Relaxed structures from a DFT study of AlH3(N(CH3)3) adsorbed on Al/Rh-terminated RhAl(110)

They can include metastable forms and reference structures, such as a clean host or a free molecule. Learned potentials proposed many of the starting structures, and made any amorphous part.

A slab (Al33C3H12NRh32), relaxed in rev-vdW-DF2 with the first 32 atoms held:
81
Lattice="10.3569 0 0 -3.4523 9.7646 0 0 0 25" pbc="T T F"
Rh 0.863 1.221 6
Al 3.452 1.221 6
Rh 6.042 1.221 6
Al 8.631 1.221 6
Al 0 3.662 6
Rh 2.589 3.662 6
Al 5.178 3.662 6
Rh 7.768 3.662 6
Rh -0.863 6.103 6
Al 1.726 6.103 6
Rh 4.315 6.103 6
Al 6.905 6.103 6
Al -1.726 8.544 6
Rh 0.863 8.544 6
Al 3.452 8.544 6
Rh 6.042 8.544 6
Al 0 0 8.114
Rh 2.589 0 8.114
Al 5.178 0 8.114
Rh 7.768 0 8.114
Rh -0.863 2.441 8.114
Al 1.726 2.441 8.114
Rh 4.315 2.441 8.114
Al 6.905 2.441 8.114
Al -1.726 4.882 8.114
Rh 0.863 4.882 8.114
Al 3.452 4.882 8.114
Rh 6.042 4.882 8.114
Rh -2.589 7.324 8.114
Al 0 7.324 8.114
Rh 2.589 7.324 8.114
Al 5.179 7.324 8.114
Rh 0.857 1.225 10.182
Al 3.448 1.224 10.241
Rh 6.078 1.198 10.209
Rh 2.583 3.666 10.182
Al 5.179 3.66 10.238
Rh 7.772 3.657 10.184
Rh -0.858 6.1 10.184
Rh 4.279 6.122 10.2
Al 6.909 6.1 10.24
Al -1.725 8.544 10.239
Rh 0.896 8.517 10.209
Rh 6.012 8.571 10.2
Al 8.641 1.237 10.259
Al -0.001 3.662 10.261
Al 1.714 6.087 10.258
Al 3.452 8.544 10.266
Rh 4.312 2.457 12.242
Rh 6.037 4.873 12.241
Rh -2.583 7.331 12.242
Rh -0.879 9.762 12.243
Rh 9.49 2.44 12.269
Rh 0.862 4.886 12.27
Al 5.226 7.29 12.327
Rh 7.778 0.002 12.441
Al 5.105 0.052 12.356
Al 1.73 2.438 12.445
Al 6.887 2.462 12.436
Al 3.465 4.86 12.418
Al 8.621 4.889 12.445
Al -0.026 7.333 12.437
Rh 2.59 7.313 12.44
Al -3.427 9.76 12.42
H 8.033 0.285 14.056
H 2.415 6.969 14.054
Al 3.283 8.662 14.448
H 5.225 6.154 15.094
H 6.279 7.593 15.097
H 2.248 9.411 15.422
C 5.551 7.019 15.688
N 4.384 7.871 16.027
H 5.578 9.609 16.242
H 3.104 6.197 16.256
H 6.036 6.661 16.613
C 3.427 7.07 16.837
C 4.852 9.032 16.83
H 2.554 7.687 17.082
H 3.995 9.672 17.076
H 3.919 6.73 17.764
H 5.333 8.675 17.756

A slab (Al33C3H12NRh32), relaxed in rev-vdW-DF2 with the first 32 atoms held:
81
Lattice="10.3569 0 0 -3.4523 9.7646 0 0 0 25" pbc="T T F"
Rh 0.863 1.221 6
Al 3.452 1.221 6
Rh 6.042 1.221 6
Al 8.631 1.221 6
Al 0 3.662 6
Rh 2.589 3.662 6
Al 5.178 3.662 6
Rh 7.768 3.662 6
Rh -0.863 6.103 6
Al 1.726 6.103 6
Rh 4.315 6.103 6
Al 6.905 6.103 6
Al -1.726 8.544 6
Rh 0.863 8.544 6
Al 3.452 8.544 6
Rh 6.042 8.544 6
Al 0 0 8.114
Rh 2.589 0 8.114
Al 5.178 0 8.114
Rh 7.768 0 8.114
Rh -0.863 2.441 8.114
Al 1.726 2.441 8.114
Rh 4.315 2.441 8.114
Al 6.905 2.441 8.114
Al -1.726 4.882 8.114
Rh 0.863 4.882 8.114
Al 3.452 4.882 8.114
Rh 6.042 4.882 8.114
Rh -2.589 7.324 8.114
Al 0 7.324 8.114
Rh 2.589 7.324 8.114
Al 5.179 7.324 8.114
Rh 0.867 1.216 10.185
Rh 6.036 1.223 10.181
Al 8.633 1.22 10.241
Al 0.004 3.658 10.242
Rh 2.595 3.659 10.185
Rh 7.733 3.681 10.2
Rh -0.893 6.129 10.201
Al 1.728 6.102 10.24
Rh 4.348 6.077 10.208
Rh 0.859 8.549 10.181
Al 3.449 8.546 10.241
Rh 6.077 8.522 10.208
Al 3.451 1.222 10.261
Al 5.166 3.647 10.257
Al 6.904 6.104 10.267
Al -1.716 8.561 10.257
Rh 7.765 0.012 12.243
Rh 9.493 2.434 12.248
Rh 0.869 4.885 12.246
Rh 2.577 7.321 12.242
Rh 4.316 2.445 12.268
Al -1.679 4.846 12.336
Rh -0.866 9.763 12.268
Al 10.338 0.02 12.436
Al 1.718 2.447 12.448
Al 6.918 2.417 12.408
Al 3.428 4.894 12.435
Rh 6.045 4.869 12.436
Rh -2.576 7.326 12.438
Al 0.028 7.321 12.405
Al 5.112 7.37 12.366
Al 1.731 9.762 12.445
H 5.807 4.559 14.047
H -2.358 7.647 14.053
Al 6.794 6.183 14.46
H -0.488 5.335 14.937
H 8.357 3.454 15.05
H 5.75 6.901 15.44
H -0.839 6.831 15.85
C -0.922 5.736 15.864
H 6.872 3.541 16.046
C 7.922 3.855 15.977
N 8.004 5.342 15.972
H -0.362 5.333 16.725
H 8.484 3.457 16.839
C 7.478 5.849 17.268
H 7.53 6.945 17.282
H 6.43 5.55 17.383
H 8.081 5.436 18.093

A slab (Al33C3H12NRh32), relaxed in rev-vdW-DF2 with the first 32 atoms held:
81
Lattice="10.3569 0 0 -3.4523 9.7646 0 0 0 25" pbc="T T F"
Rh 0.863 1.221 6
Al 3.452 1.221 6
Rh 6.042 1.221 6
Al 8.631 1.221 6
Al 0 3.662 6
Rh 2.589 3.662 6
Al 5.178 3.662 6
Rh 7.768 3.662 6
Rh -0.863 6.103 6
Al 1.726 6.103 6
Rh 4.315 6.103 6
Al 6.905 6.103 6
Al -1.726 8.544 6
Rh 0.863 8.544 6
Al 3.452 8.544 6
Rh 6.042 8.544 6
Al 0 0 8.114
Rh 2.589 0 8.114
Al 5.178 0 8.114
Rh 7.768 0 8.114
Rh -0.863 2.441 8.114
Al 1.726 2.441 8.114
Rh 4.315 2.441 8.114
Al 6.905 2.441 8.114
Al -1.726 4.882 8.114
Rh 0.863 4.882 8.114
Al 3.452 4.882 8.114
Rh 6.042 4.882 8.114
Rh -2.589 7.324 8.114
Al 0 7.324 8.114
Rh 2.589 7.324 8.114
Al 5.179 7.324 8.114
Rh 0.896 1.193 10.209
Rh 6.012 1.248 10.2
Al 8.632 1.22 10.239
Rh 2.626 3.639 10.209
Al -0.004 3.665 10.241
Rh 7.762 3.666 10.182
Rh -0.869 6.107 10.182
Al 1.727 6.101 10.238
Rh 4.32 6.098 10.184
Al 3.457 8.541 10.24
Rh 6.047 8.541 10.184
Rh 0.827 8.563 10.201
Al 3.452 1.22 10.267
Al 5.189 3.678 10.258
Al 6.904 6.104 10.261
Al -1.738 8.529 10.259
Rh 7.775 0.006 12.242
Rh 9.478 2.438 12.243
Rh 0.86 4.898 12.242
Rh 2.585 7.314 12.241
Rh 6.038 4.881 12.269
Rh -2.59 7.327 12.27
Al 1.774 9.732 12.327
Al 10.331 0.01 12.437
Rh 4.329 2.443 12.439
Al 6.931 2.435 12.421
Al 1.654 2.493 12.356
Al -1.722 4.879 12.444
Al 3.434 4.902 12.436
Al 0.012 7.301 12.418
Al 5.169 7.33 12.444
Rh -0.862 9.755 12.443
H 4.581 2.735 14.052
H -1.037 9.418 14.059
Al 3.287 1.342 14.448
H 6.254 0.176 15.071
H 1.693 8.545 15.122
H 2.255 2.094 15.423
C 2.063 9.41 15.689
N 4.389 0.552 16.027
H 5.664 2.24 16.175
H -0.412 8.708 16.323
H 2.552 9.057 16.613
C 4.92 1.714 16.788
C -0.033 9.576 16.878
H 4.096 2.399 17.026
H 2.582 0.472 17.132
H 5.396 1.364 17.72
H 0.468 9.231 17.798
